Relaxed structures from a DFT study of GaEt3 adsorbed on Ir(111), with a quarter layer of O in fcc hollows (2×2)

They can include metastable forms and reference structures, such as a clean host or a free molecule. Learned potentials proposed many of the starting structures, and made any amorphous part.

A slab (C6GaH15Ir64O4), relaxed in r2SCAN+rVV10 with the first 32 atoms held:
90
Lattice="10.8437 0 0 -5.4218 9.3909 0 0 0 29" pbc="T T F"
Ir 0 1.565 5
Ir 2.711 1.565 5
Ir 5.422 1.565 5
Ir 8.133 1.565 5
Ir -1.355 3.913 5
Ir 1.355 3.913 5
Ir 4.066 3.913 5
Ir 6.777 3.913 5
Ir -2.711 6.261 5
Ir 0 6.261 5
Ir 2.711 6.261 5
Ir 5.422 6.261 5
Ir -4.066 8.608 5
Ir -1.355 8.608 5
Ir 1.355 8.608 5
Ir 4.066 8.608 5
Ir 1.355 0.783 7.213
Ir 4.066 0.783 7.213
Ir 6.777 0.783 7.213
Ir 9.488 0.783 7.213
Ir 0 3.13 7.213
Ir 2.711 3.13 7.213
Ir 5.422 3.13 7.213
Ir 8.133 3.13 7.213
Ir -1.355 5.478 7.213
Ir 1.355 5.478 7.213
Ir 4.066 5.478 7.213
Ir 6.777 5.478 7.213
Ir -2.711 7.826 7.213
Ir 0 7.826 7.213
Ir 2.711 7.826 7.213
Ir 5.422 7.826 7.213
Ir 1.36 2.345 9.401
Ir 6.783 2.347 9.401
Ir -1.35 2.351 9.391
Ir 4.069 2.351 9.389
Ir -2.701 4.691 9.377
Ir 0 4.69 9.39
Ir 2.719 4.689 9.385
Ir 5.42 4.689 9.382
Ir -4.064 7.048 9.382
Ir -1.352 7.04 9.4
Ir 1.36 7.046 9.378
Ir 4.073 7.039 9.4
Ir -5.413 9.387 9.385
Ir -2.713 9.387 9.39
Ir 0.008 9.386 9.375
Ir 2.711 9.386 9.378
Ir 0.057 1.597 11.631
Ir 2.654 1.598 11.632
Ir 5.476 1.583 11.63
Ir 8.077 1.586 11.632
Ir 1.357 3.848 11.631
Ir 6.777 3.833 11.6
Ir -1.362 3.916 11.587
Ir 4.076 3.917 11.589
Ir -2.641 6.299 11.599
Ir -0.045 6.297 11.632
Ir 2.759 6.298 11.63
Ir 5.356 6.301 11.599
Ir 4.059 8.55 11.63
Ir -4.063 8.598 11.589
Ir -1.343 8.551 11.629
Ir 1.358 8.607 11.557
O 4.065 0.783 12.849
O 9.49 0.782 12.847
O 1.357 5.477 12.847
O 6.78 5.477 12.854
H -1.642 3.969 13.566
H 4.267 4.142 13.568
H -3.967 8.327 13.569
H 3.765 2.883 14.708
C 4.282 3.845 14.668
C -1.392 4.132 14.666
H -0.301 4.172 14.703
C -4.227 8.459 14.67
H -4.804 9.386 14.714
H 6.246 2.966 14.753
H -1.62 6.271 14.755
H 4.876 7.194 14.76
Ga 6.783 5.477 14.908
H -1.738 3.208 15.137
H 3.659 4.611 15.137
H -3.252 8.617 15.137
C 5.705 3.816 15.185
C -2.083 5.375 15.184
C 5.883 7.239 15.188
H 5.68 3.644 16.269
H -1.925 5.437 16.268
H 5.749 7.346 16.273

A slab (C6GaH15Ir64O4), relaxed in r2SCAN+rVV10 with the first 32 atoms held:
90
Lattice="10.8437 0 0 -5.4218 9.3909 0 0 0 29" pbc="T T F"
Ir 0 1.565 5
Ir 2.711 1.565 5
Ir 5.422 1.565 5
Ir 8.133 1.565 5
Ir -1.355 3.913 5
Ir 1.355 3.913 5
Ir 4.066 3.913 5
Ir 6.777 3.913 5
Ir -2.711 6.261 5
Ir 0 6.261 5
Ir 2.711 6.261 5
Ir 5.422 6.261 5
Ir -4.066 8.608 5
Ir -1.355 8.608 5
Ir 1.355 8.608 5
Ir 4.066 8.608 5
Ir 1.355 0.783 7.213
Ir 4.066 0.783 7.213
Ir 6.777 0.783 7.213
Ir 9.488 0.783 7.213
Ir 0 3.13 7.213
Ir 2.711 3.13 7.213
Ir 5.422 3.13 7.213
Ir 8.133 3.13 7.213
Ir -1.355 5.478 7.213
Ir 1.355 5.478 7.213
Ir 4.066 5.478 7.213
Ir 6.777 5.478 7.213
Ir -2.711 7.826 7.213
Ir 0 7.826 7.213
Ir 2.711 7.826 7.213
Ir 5.422 7.826 7.213
Ir 1.36 2.347 9.398
Ir 6.781 2.346 9.401
Ir -1.353 2.351 9.393
Ir 4.071 2.35 9.393
Ir -2.702 4.689 9.385
Ir 0 4.69 9.383
Ir 2.72 4.691 9.38
Ir 5.421 4.689 9.393
Ir -4.062 7.047 9.378
Ir -1.349 7.038 9.4
Ir 1.359 7.048 9.378
Ir 4.071 7.04 9.401
Ir -5.414 9.387 9.377
Ir -2.711 9.386 9.379
Ir 0.008 9.388 9.381
Ir 2.71 9.387 9.384
Ir 0.056 1.584 11.63
Ir 2.653 1.585 11.63
Ir 5.481 1.593 11.634
Ir 8.073 1.596 11.636
Ir 1.354 3.829 11.6
Ir 6.779 3.847 11.631
Ir -1.346 3.919 11.591
Ir 4.059 3.916 11.59
Ir -2.662 6.3 11.627
Ir -0.06 6.304 11.599
Ir 2.775 6.308 11.604
Ir 5.373 6.3 11.633
Ir -4.064 8.607 11.559
Ir -1.357 8.553 11.63
Ir 1.356 8.602 11.57
Ir 4.07 8.552 11.636
O 4.064 0.786 12.845
O 9.491 0.786 12.846
O 6.778 5.478 12.843
O 1.36 5.466 12.851
H 3.767 3.959 13.506
H -1.109 4.158 13.537
H 1.117 7.914 14.186
H -1.306 7.146 14.441
C 4.031 4.047 14.62
H 5.123 4.057 14.643
H -1.649 2.934 14.698
C -1.153 3.906 14.651
H 0.797 3.036 14.919
Ga 1.4 5.526 14.91
H 3.886 6.178 14.881
H 3.664 3.101 15.026
H -1.814 4.675 15.053
C 0.759 7.399 15.1
C 0.241 3.924 15.241
C 3.37 5.268 15.207
C -0.744 7.596 15.267
H -1.025 8.655 15.298
H 1.304 7.87 15.925
H -1.105 7.132 16.189
H 0.155 3.853 16.333
H 3.474 5.226 16.3

A slab (C6GaH15Ir64O4), relaxed in r2SCAN+rVV10 with the first 32 atoms held:
90
Lattice="10.8437 0 0 -5.4218 9.3909 0 0 0 29" pbc="T T F"
Ir 0 1.565 5
Ir 2.711 1.565 5
Ir 5.422 1.565 5
Ir 8.133 1.565 5
Ir -1.355 3.913 5
Ir 1.355 3.913 5
Ir 4.066 3.913 5
Ir 6.777 3.913 5
Ir -2.711 6.261 5
Ir 0 6.261 5
Ir 2.711 6.261 5
Ir 5.422 6.261 5
Ir -4.066 8.608 5
Ir -1.355 8.608 5
Ir 1.355 8.608 5
Ir 4.066 8.608 5
Ir 1.355 0.783 7.213
Ir 4.066 0.783 7.213
Ir 6.777 0.783 7.213
Ir 9.488 0.783 7.213
Ir 0 3.13 7.213
Ir 2.711 3.13 7.213
Ir 5.422 3.13 7.213
Ir 8.133 3.13 7.213
Ir -1.355 5.478 7.213
Ir 1.355 5.478 7.213
Ir 4.066 5.478 7.213
Ir 6.777 5.478 7.213
Ir -2.711 7.826 7.213
Ir 0 7.826 7.213
Ir 2.711 7.826 7.213
Ir 5.422 7.826 7.213
Ir 1.359 2.344 9.395
Ir 6.784 2.344 9.398
Ir -1.353 2.352 9.386
Ir 4.071 2.351 9.376
Ir -2.703 4.693 9.382
Ir 0 4.69 9.389
Ir 2.719 4.691 9.373
Ir 5.421 4.692 9.376
Ir -4.06 7.045 9.39
Ir -1.35 7.04 9.408
Ir 1.358 7.043 9.389
Ir 4.073 7.043 9.396
Ir -5.413 9.385 9.381
Ir -2.71 9.386 9.387
Ir 0.004 9.386 9.382
Ir 2.702 9.382 9.393
Ir 0.061 1.597 11.621
Ir 2.657 1.609 11.62
Ir 5.477 1.608 11.624
Ir 8.072 1.599 11.629
Ir 1.367 3.842 11.622
Ir 6.769 3.849 11.626
Ir -1.355 3.906 11.582
Ir 4.069 3.913 11.552
Ir -2.667 6.284 11.634
Ir 2.782 6.291 11.622
Ir 5.362 6.287 11.629
Ir -1.362 8.538 11.644
Ir 4.066 8.544 11.626
Ir -4.067 8.611 11.582
Ir 1.354 8.608 11.588
Ir -0.071 6.288 11.655
O 4.064 0.809 12.833
O 9.491 0.786 12.841
O 1.395 5.463 12.822
O 6.761 5.471 12.851
H -1.175 3.908 13.511
H -4.082 8.374 13.507
H 1.209 8.5 13.518
Ga -0.961 7.158 14.168
H 2.179 0.307 14.402
C 0.627 8.376 14.499
C -3.679 8.708 14.522
C -1.458 4.173 14.585
H 8.308 4.338 14.594
H 5.715 0.004 14.718
H 0.417 5.124 15.043
C -0.65 5.346 15.048
C -2.724 7.679 15.045
H -1.23 3.229 15.093
H -4.611 8.789 15.091
H -3.235 6.73 15.224
H 2.051 6.899 15.204
C 1.64 7.864 15.507
H 2.474 8.558 15.644
H -2.316 8.025 16.006
H -0.947 5.605 16.074
H 1.165 7.725 16.484

A slab (C6GaH15Ir64O4), relaxed in r2SCAN+rVV10 with the first 32 atoms held:
90
Lattice="10.8437 0 0 -5.4218 9.3909 0 0 0 29" pbc="T T F"
Ir 0 1.565 5
Ir 2.711 1.565 5
Ir 5.422 1.565 5
Ir 8.133 1.565 5
Ir -1.355 3.913 5
Ir 1.355 3.913 5
Ir 4.066 3.913 5
Ir 6.777 3.913 5
Ir -2.711 6.261 5
Ir 0 6.261 5
Ir 2.711 6.261 5
Ir 5.422 6.261 5
Ir -4.066 8.608 5
Ir -1.355 8.608 5
Ir 1.355 8.608 5
Ir 4.066 8.608 5
Ir 1.355 0.783 7.213
Ir 4.066 0.783 7.213
Ir 6.777 0.783 7.213
Ir 9.488 0.783 7.213
Ir 0 3.13 7.213
Ir 2.711 3.13 7.213
Ir 5.422 3.13 7.213
Ir 8.133 3.13 7.213
Ir -1.355 5.478 7.213
Ir 1.355 5.478 7.213
Ir 4.066 5.478 7.213
Ir 6.777 5.478 7.213
Ir -2.711 7.826 7.213
Ir 0 7.826 7.213
Ir 2.711 7.826 7.213
Ir 5.422 7.826 7.213
Ir -1.346 2.345 9.379
Ir 1.363 2.342 9.398
Ir 4.073 2.35 9.382
Ir 6.78 2.321 9.376
Ir -2.706 4.704 9.4
Ir -0.003 4.693 9.382
Ir 2.724 4.693 9.381
Ir 5.433 4.704 9.398
Ir -1.366 7.042 9.436
Ir 1.359 7.044 9.378
Ir -4.058 7.053 9.434
Ir 4.058 7.051 9.388
Ir -5.405 9.38 9.402
Ir -2.721 9.378 9.402
Ir 0.003 9.385 9.379
Ir 2.721 9.388 9.388
Ir 0.059 1.614 11.621
Ir 2.675 1.607 11.615
Ir 5.468 1.575 11.631
Ir 8.072 1.601 11.627
Ir -1.371 3.919 11.555
Ir 1.362 3.865 11.629
Ir 4.093 3.926 11.566
Ir 6.777 3.87 11.556
Ir -2.667 6.261 11.637
Ir -0.008 6.29 11.611
Ir 2.75 6.288 11.628
Ir 5.399 6.272 11.583
Ir 4.061 8.548 11.621
Ir -1.333 8.588 11.61
Ir 1.364 8.61 11.563
Ir -4.073 8.608 11.723
O 9.485 0.812 12.829
O 4.067 0.802 12.878
O 1.367 5.466 12.875
Ga 6.254 5.114 13.664
O -2.877 6.021 13.776
C -3.965 8.832 13.836
H 1.634 0.505 14.018
H -1.288 4.695 13.981
H -3.049 8.295 14.085
H -0.475 7.074 14.32
H 3.851 3.409 14.424
H 5.451 7.319 14.507
C -1.849 5.436 14.582
H 4.827 8.956 14.554
C 5.728 8.36 14.697
H 3.409 5.057 14.861
C -0.925 6.496 15.131
C 3.992 4.19 15.182
C 5.468 4.529 15.363
H -2.339 4.885 15.395
H 6.038 3.654 15.689
H -0.118 6.031 15.7
H -1.471 7.181 15.782
H -4.826 8.435 15.753
H 3.551 3.816 16.111
H 5.62 5.319 16.103

A slab (C6GaH15Ir64O4), relaxed in rev-vdW-DF2 with the first 32 atoms held:
90
Lattice="10.9141 0 0 -5.4571 9.4519 0 0 0 29.1885" pbc="T T F"
Ir 0 1.575 5.033
Ir 2.729 1.575 5.033
Ir 5.457 1.575 5.033
Ir 8.186 1.575 5.033
Ir -1.364 3.938 5.033
Ir 1.364 3.938 5.033
Ir 4.092 3.938 5.033
Ir 6.821 3.938 5.033
Ir -2.729 6.302 5.033
Ir 0 6.302 5.033
Ir 2.729 6.302 5.033
Ir 5.457 6.302 5.033
Ir -4.092 8.664 5.033
Ir -1.364 8.664 5.033
Ir 1.364 8.664 5.033
Ir 4.092 8.664 5.033
Ir 1.364 0.788 7.26
Ir 4.092 0.788 7.26
Ir 6.821 0.788 7.26
Ir 9.55 0.788 7.26
Ir 0 3.15 7.26
Ir 2.729 3.15 7.26
Ir 5.457 3.15 7.26
Ir 8.186 3.15 7.26
Ir -1.364 5.514 7.26
Ir 1.364 5.514 7.26
Ir 4.092 5.514 7.26
Ir 6.821 5.514 7.26
Ir -2.729 7.877 7.26
Ir 0 7.877 7.26
Ir 2.729 7.877 7.26
Ir 5.457 7.877 7.26
Ir 4.095 2.366 9.45
Ir -2.72 4.722 9.438
Ir 2.735 4.721 9.446
Ir 5.456 4.721 9.443
Ir -4.091 7.093 9.443
Ir 1.368 7.091 9.441
Ir -5.45 9.449 9.445
Ir 0.007 9.448 9.438
Ir 2.729 9.448 9.441
Ir -1.36 2.366 9.451
Ir 1.368 2.361 9.468
Ir 6.826 2.362 9.469
Ir 0.001 4.721 9.45
Ir -1.361 7.086 9.469
Ir 4.099 7.085 9.468
Ir -2.73 9.449 9.45
Ir 1.366 8.663 11.633
Ir 0.052 1.605 11.704
Ir 2.675 1.606 11.705
Ir 5.507 1.593 11.703
Ir 8.134 1.595 11.706
Ir -1.37 3.941 11.657
Ir 1.365 3.878 11.703
Ir 4.101 3.942 11.659
Ir 6.821 3.869 11.674
Ir -2.668 6.335 11.674
Ir -0.042 6.335 11.706
Ir 2.773 6.336 11.703
Ir 5.399 6.336 11.674
Ir -1.354 8.612 11.703
Ir 4.085 8.61 11.703
Ir -4.09 8.655 11.659
O 4.091 0.789 12.941
O 9.553 0.787 12.94
O 1.366 5.511 12.94
O 6.824 5.513 12.955
H -1.593 4.024 13.708
H 4.289 4.096 13.707
H -4.051 8.419 13.706
C 4.308 3.87 14.828
C -1.402 4.159 14.828
C -4.255 8.517 14.827
H 0.633 0.004 14.918
H 3.778 2.908 14.921
H 6.282 2.983 14.924
H -0.304 4.187 14.915
H -1.627 6.312 14.92
H 4.905 7.25 14.927
Ga 6.826 5.514 15.054
H -1.778 3.227 15.277
C 5.735 3.844 15.343
H 3.692 4.667 15.271
C -2.096 5.407 15.341
C 5.925 7.294 15.344
H -3.256 8.654 15.27
H 5.719 3.701 16.44
H -1.965 5.467 16.438
H 5.811 7.379 16.441

A slab (C6GaH15Ir64O4), relaxed in vdW-DF2 with the first 32 atoms held:
90
Lattice="11.2731 0 0 -5.6365 9.7628 0 0 0 30.1484" pbc="T T F"
Ir 0 1.627 5.198
Ir 2.818 1.627 5.198
Ir 5.637 1.627 5.198
Ir 8.455 1.627 5.198
Ir -1.409 4.068 5.198
Ir 1.409 4.068 5.198
Ir 4.227 4.068 5.198
Ir 7.045 4.068 5.198
Ir -2.818 6.509 5.198
Ir 0 6.509 5.198
Ir 2.818 6.509 5.198
Ir 5.637 6.509 5.198
Ir -4.227 8.949 5.198
Ir -1.409 8.949 5.198
Ir 1.409 8.949 5.198
Ir 4.227 8.949 5.198
Ir 1.409 0.814 7.499
Ir 4.227 0.814 7.499
Ir 7.045 0.814 7.499
Ir 9.864 0.814 7.499
Ir 0 3.254 7.499
Ir 2.818 3.254 7.499
Ir 5.637 3.254 7.499
Ir 8.455 3.254 7.499
Ir -1.409 5.695 7.499
Ir 1.409 5.695 7.499
Ir 4.227 5.695 7.499
Ir 7.045 5.695 7.499
Ir -2.818 8.136 7.499
Ir 0 8.136 7.499
Ir 2.818 8.136 7.499
Ir 5.637 8.136 7.499
Ir -1.406 2.442 9.749
Ir 4.23 2.441 9.747
Ir -2.809 4.877 9.739
Ir 0.002 4.879 9.748
Ir 2.826 4.877 9.743
Ir 5.636 4.878 9.745
Ir -4.226 7.324 9.745
Ir 1.412 7.324 9.745
Ir -5.629 9.759 9.743
Ir -2.818 9.761 9.748
Ir 0.009 9.758 9.74
Ir 2.818 9.759 9.745
Ir 1.41 2.44 9.77
Ir 7.047 2.441 9.769
Ir -1.409 7.322 9.768
Ir 4.23 7.32 9.768
Ir -1.411 4.068 12.015
Ir 4.234 4.07 12.015
Ir -4.223 8.943 12.016
Ir 1.412 8.948 12.004
Ir 0.095 1.681 12.111
Ir 2.718 1.686 12.113
Ir 5.729 1.679 12.111
Ir 8.354 1.683 12.114
Ir 1.41 3.96 12.111
Ir 7.047 3.963 12.089
Ir -2.727 6.562 12.088
Ir -0.099 6.569 12.112
Ir 2.911 6.563 12.113
Ir 5.54 6.564 12.093
Ir -1.407 8.845 12.112
Ir 4.226 8.841 12.111
O 4.227 0.816 13.249
O 9.861 0.812 13.246
O 1.405 5.698 13.246
O 7.048 5.696 13.3
H -1.569 4.145 14.429
H 4.431 4.176 14.489
H -4.191 8.737 14.45
H 6.64 3.133 15.3
H -1.734 6.568 15.291
H 5.1 7.368 15.349
C 4.615 3.907 15.548
C -1.408 4.421 15.492
C -4.474 8.725 15.523
H -0.323 4.503 15.617
Ga 7.09 5.689 15.599
H 4.153 2.924 15.693
H -5.082 9.623 15.681
C -2.147 5.721 15.848
C 6.118 3.907 15.873
C 6.052 7.432 15.888
H -1.759 3.568 16.08
H 4.062 4.636 16.148
H -3.542 8.839 16.083
H 6.27 3.662 16.932
H -2.002 5.949 16.912
H 5.803 7.437 16.956

A slab (C6GaH15Ir64O4), relaxed in rev-vdW-DF2 with the first 32 atoms held:
90
Lattice="10.9141 0 0 -5.4571 9.4519 0 0 0 29.1885" pbc="T T F"
Ir 0 1.575 5.033
Ir 2.729 1.575 5.033
Ir 5.457 1.575 5.033
Ir 8.186 1.575 5.033
Ir -1.364 3.938 5.033
Ir 1.364 3.938 5.033
Ir 4.092 3.938 5.033
Ir 6.821 3.938 5.033
Ir -2.729 6.302 5.033
Ir 0 6.302 5.033
Ir 2.729 6.302 5.033
Ir 5.457 6.302 5.033
Ir -4.092 8.664 5.033
Ir -1.364 8.664 5.033
Ir 1.364 8.664 5.033
Ir 4.092 8.664 5.033
Ir 1.364 0.788 7.26
Ir 4.092 0.788 7.26
Ir 6.821 0.788 7.26
Ir 9.55 0.788 7.26
Ir 0 3.15 7.26
Ir 2.729 3.15 7.26
Ir 5.457 3.15 7.26
Ir 8.186 3.15 7.26
Ir -1.364 5.514 7.26
Ir 1.364 5.514 7.26
Ir 4.092 5.514 7.26
Ir 6.821 5.514 7.26
Ir -2.729 7.877 7.26
Ir 0 7.877 7.26
Ir 2.729 7.877 7.26
Ir 5.457 7.877 7.26
Ir 6.823 2.337 9.443
Ir -1.356 2.36 9.44
Ir 4.099 2.365 9.444
Ir -0.003 4.724 9.443
Ir 2.74 4.724 9.442
Ir 1.366 7.089 9.44
Ir 0 9.446 9.441
Ir 2.737 9.449 9.448
Ir 1.37 2.358 9.466
Ir -2.726 4.736 9.46
Ir 5.468 4.735 9.456
Ir -4.084 7.099 9.496
Ir -1.376 7.088 9.503
Ir 4.083 7.097 9.455
Ir -5.441 9.442 9.464
Ir -2.74 9.439 9.464
Ir -1.379 3.943 11.628
Ir 6.821 3.898 11.629
Ir 4.118 3.951 11.639
Ir 1.371 8.665 11.638
Ir 0.052 1.621 11.694
Ir 2.696 1.616 11.688
Ir 5.5 1.583 11.704
Ir 8.13 1.607 11.7
Ir 1.37 3.894 11.702
Ir -2.688 6.296 11.716
Ir -0.005 6.327 11.684
Ir 2.763 6.328 11.699
Ir 5.434 6.313 11.657
Ir -1.344 8.646 11.684
Ir 4.084 8.613 11.691
Ir -4.102 8.663 11.799
O 9.544 0.819 12.927
O 4.094 0.807 12.969
O 1.377 5.5 12.967
Ga 6.24 5.127 13.765
O -2.919 6.037 13.865
C -3.988 8.876 13.927
H 1.689 0.487 14.11
H -1.325 4.701 14.072
H -3.087 8.297 14.168
H -0.495 7.087 14.428
H 3.81 3.456 14.649
H 5.438 7.406 14.59
C -1.889 5.448 14.678
H 4.876 9.08 14.667
C 5.76 8.44 14.793
H 3.409 5.13 15.076
C -0.961 6.506 15.238
C 3.995 4.253 15.39
C 5.485 4.571 15.51
H -2.386 4.891 15.493
H 6.063 3.687 15.825
H -0.156 6.029 15.818
H -1.51 7.198 15.893
H -4.85 8.489 15.855
H 5.683 5.38 16.23
H 3.587 3.903 16.352

A slab (C6GaH15Ir64O4), relaxed in vdW-DF2 with the first 32 atoms held:
90
Lattice="11.2731 0 0 -5.6365 9.7628 0 0 0 30.1484" pbc="T T F"
Ir 0 1.627 5.198
Ir 2.818 1.627 5.198
Ir 5.637 1.627 5.198
Ir 8.455 1.627 5.198
Ir -1.409 4.068 5.198
Ir 1.409 4.068 5.198
Ir 4.227 4.068 5.198
Ir 7.045 4.068 5.198
Ir -2.818 6.509 5.198
Ir 0 6.509 5.198
Ir 2.818 6.509 5.198
Ir 5.637 6.509 5.198
Ir -4.227 8.949 5.198
Ir -1.409 8.949 5.198
Ir 1.409 8.949 5.198
Ir 4.227 8.949 5.198
Ir 1.409 0.814 7.499
Ir 4.227 0.814 7.499
Ir 7.045 0.814 7.499
Ir 9.864 0.814 7.499
Ir 0 3.254 7.499
Ir 2.818 3.254 7.499
Ir 5.637 3.254 7.499
Ir 8.455 3.254 7.499
Ir -1.409 5.695 7.499
Ir 1.409 5.695 7.499
Ir 4.227 5.695 7.499
Ir 7.045 5.695 7.499
Ir -2.818 8.136 7.499
Ir 0 8.136 7.499
Ir 2.818 8.136 7.499
Ir 5.637 8.136 7.499
Ir -1.4 2.434 9.744
Ir 4.231 2.441 9.741
Ir 7.044 2.413 9.743
Ir -0.004 4.881 9.742
Ir 2.83 4.88 9.738
Ir 1.407 7.323 9.742
Ir 4.215 7.335 9.748
Ir 0.001 9.754 9.744
Ir 1.413 2.435 9.765
Ir -2.816 4.889 9.761
Ir 5.65 4.896 9.758
Ir -4.222 7.337 9.805
Ir -1.431 7.324 9.811
Ir -2.832 9.749 9.769
Ir -5.618 9.751 9.768
Ir 2.83 9.761 9.757
Ir 7.034 4.029 12.03
Ir -1.428 4.071 11.991
Ir 4.255 4.085 12.005
Ir 1.427 8.956 12.009
Ir 0.114 1.706 12.096
Ir 2.752 1.701 12.087
Ir 5.714 1.668 12.113
Ir 8.333 1.71 12.103
Ir 1.418 3.993 12.108
Ir -2.756 6.509 12.103
Ir 5.609 6.522 12.057
Ir -0.044 6.572 12.088
Ir 2.901 6.55 12.111
Ir 4.229 8.824 12.089
Ir -1.384 8.888 12.087
Ir -4.241 8.947 12.244
O 9.857 0.843 13.192
O 4.223 0.838 13.296
O 1.417 5.69 13.299
Ga 6.456 5.316 14.216
O -3.031 6.225 14.342
C -4.112 9.174 14.422
H 1.845 0.441 14.585
H -1.4 4.943 14.68
H -3.288 8.508 14.666
H -0.602 7.333 14.997
H 5.552 7.854 15.13
H 5.119 9.563 15.119
C -1.999 5.683 15.228
H 3.919 3.744 15.268
C 5.938 8.864 15.288
H 3.594 5.448 15.584
C -1.114 6.792 15.795
C 4.146 4.575 15.942
C 5.661 4.845 16.019
H -2.514 5.155 16.04
H -5.043 8.942 16.345
H 6.208 3.965 16.367
H -0.353 6.355 16.449
H -1.707 7.503 16.374
H 5.895 5.679 16.685
H 3.753 4.314 16.929

A slab (Ir64O4), relaxed in r2SCAN+rVV10 with the first 32 atoms held:
68
Lattice="10.8437 0 0 -5.4218 9.3909 0 0 0 25" pbc="T T F"
Ir 0 1.565 5
Ir 2.711 1.565 5
Ir 5.422 1.565 5
Ir 8.133 1.565 5
Ir -1.355 3.913 5
Ir 1.355 3.913 5
Ir 4.066 3.913 5
Ir 6.777 3.913 5
Ir -2.711 6.261 5
Ir 0 6.261 5
Ir 2.711 6.261 5
Ir 5.422 6.261 5
Ir -4.066 8.608 5
Ir -1.355 8.608 5
Ir 1.355 8.608 5
Ir 4.066 8.608 5
Ir 1.355 0.783 7.213
Ir 4.066 0.783 7.213
Ir 6.777 0.783 7.213
Ir 9.488 0.783 7.213
Ir 0 3.13 7.213
Ir 2.711 3.13 7.213
Ir 5.422 3.13 7.213
Ir 8.133 3.13 7.213
Ir -1.355 5.478 7.213
Ir 1.355 5.478 7.213
Ir 4.066 5.478 7.213
Ir 6.777 5.478 7.213
Ir -2.711 7.826 7.213
Ir 0 7.826 7.213
Ir 2.711 7.826 7.213
Ir 5.422 7.826 7.213
Ir 2.709 0 9.376
Ir -1.348 2.344 9.384
Ir 1.361 2.346 9.4
Ir 4.068 2.347 9.382
Ir 6.783 2.331 9.397
Ir -2.701 4.707 9.394
Ir 0.004 4.69 9.383
Ir 2.717 4.692 9.379
Ir 5.421 4.693 9.382
Ir -4.063 7.047 9.375
Ir -1.34 7.048 9.408
Ir 1.359 7.045 9.381
Ir 4.058 7.048 9.402
Ir -5.402 9.38 9.4
Ir -0.008 9.381 9.408
Ir 2.716 9.389 9.383
Ir 6.788 3.909 11.548
Ir 5.38 6.242 11.549
Ir 0.065 1.596 11.629
Ir 2.661 1.629 11.637
Ir 5.487 1.599 11.621
Ir 8.087 1.587 11.632
Ir -1.394 3.934 11.555
Ir 1.356 3.861 11.634
Ir 4.11 3.929 11.558
Ir -2.712 6.216 11.609
Ir 0.016 6.245 11.622
Ir 2.755 6.287 11.634
Ir 4.075 8.546 11.624
Ir -4.065 8.577 11.622
Ir 1.361 8.607 11.567
Ir -1.299 8.545 11.693
O 9.502 0.789 12.845
O 4.065 0.857 12.851
O 1.385 5.452 12.889
O -2.759 7.76 12.923
